Relaxed surfaces of Hf2VAl3 (R-3m)

Miller indices refer to the conventional cell with roughly a = 5.3 Å, c = 12.9 Å. A slab's termination, or an adsorbate's site, needn't be the most stable one. Unless it was free, the lattice is the bulk crystal's, which may come from another functional.

A (02-21) slab (18 Al, 12 Hf and 6 V atoms, net moment 0.9 μB), relaxed in r2SCAN with the first 12 atoms held:
36
Lattice="5.2658 0 0 2.6329 8.7756 0 0 0 27.6382" pbc="T T F"
V 2.633 0.79 11.991
Hf 5.266 4.813 12.827
Al 2.633 3.181 13.114
Al 3.949 7.569 13.114
Al 6.582 7.569 13.114
Hf 5.266 1.55 13.401
V 2.633 5.573 14.237
Hf 2.633 0.82 15.073
Al 1.316 3.576 15.36
Al 3.949 3.576 15.36
Al 2.633 7.964 15.36
Hf 5.266 6.333 15.647
V 5.266 0.082 7.709
Al 5.266 2.505 8.468
Hf 2.633 4.003 8.539
Al 3.928 6.747 8.624
Al 6.604 6.747 8.624
Hf 2.633 0.757 8.988
V 5.266 4.78 9.795
Hf 5.266 0.023 10.523
Al 1.308 2.767 10.854
Al 3.958 2.767 10.854
Al 5.266 7.175 10.861
Hf 2.633 5.527 11.149
V 5.266 1.583 16.499
Hf 2.633 5.615 17.352
Al 5.266 3.982 17.627
Al 3.971 8.351 17.61
Al 6.561 8.351 17.61
Hf 2.633 2.349 17.907
V 5.266 6.392 18.795
Hf 5.266 1.534 19.407
Al 1.334 4.321 19.833
Al 3.931 4.321 19.833
Hf 2.633 7.14 19.925
Al 2.633 0.063 19.957

A (21-31) slab (36 Al, 24 Hf and 12 V atoms), relaxed in r2SCAN with the first 28 atoms held:
72
Lattice="10.5675 0 0 -2.6956 11.495 0 0 0 25.0333" pbc="T T F"
Hf -1.323 5.73 10.699
Hf 3.961 5.73 10.699
Al 3.954 0.911 10.917
Al 9.238 0.911 10.917
Hf 1.251 7.586 11.136
Hf 6.535 7.586 11.136
Al 1.294 4.541 11.772
Al 6.578 4.541 11.772
Al -0.054 10.289 11.772
V 2.588 10.289 11.772
Al 5.23 10.289 11.772
V 7.872 10.289 11.772
Hf 1.337 1.497 12.408
Hf 6.621 1.497 12.408
Al -1.366 8.172 12.626
Al 3.918 8.172 12.626
Hf 3.911 3.352 12.844
Hf 9.195 3.352 12.844
Al 3.954 0.308 13.48
Al 9.238 0.308 13.48
V -0.036 6.055 13.48
Al 2.606 6.055 13.48
V 5.248 6.055 13.48
Al 7.89 6.055 13.48
Hf 1.301 8.758 14.116
Hf 6.585 8.758 14.116
Al 1.294 3.938 14.334
Al 6.578 3.938 14.334
Al -1.231 9.602 7.642
Al 4.053 9.602 7.642
Hf 3.92 4.503 8.039
Hf 9.203 4.503 8.039
Al 3.875 1.325 8.32
Al 9.159 1.325 8.32
Al 2.604 7.302 8.263
Al 7.888 7.302 8.263
V -0.045 7.254 8.442
V 5.239 7.254 8.442
Hf 1.311 9.951 9.041
Hf 6.594 9.951 9.041
Al 1.313 5.168 9.144
Al 6.597 5.168 9.144
Hf 1.288 0.317 9.486
Hf 6.571 0.317 9.486
V 2.654 3.049 10.026
V 7.938 3.049 10.026
Al -0.002 2.98 10.081
Al 5.282 2.98 10.081
Al -1.41 8.759 10.08
Al 3.874 8.759 10.08
Hf -1.41 10.638 14.574
Hf 3.874 10.638 14.574
V 2.607 1.837 15.216
V 7.89 1.837 15.216
Al -0.019 1.873 15.164
Al 5.264 1.873 15.164
Al -1.342 7.507 15.283
Al 3.941 7.507 15.283
Hf 3.947 4.501 15.713
Hf 9.231 4.501 15.713
Hf 1.229 6.384 16.107
Hf 6.513 6.384 16.107
Al 1.257 11.218 16.096
Al 6.54 11.218 16.096
V 2.63 9.157 16.8
V 7.914 9.157 16.8
Al 1.318 3.547 16.93
Al 6.602 3.547 16.93
Al -0.015 9.101 16.918
Al 5.269 9.101 16.918
Hf 1.356 0.341 17.226
Hf 6.639 0.341 17.226
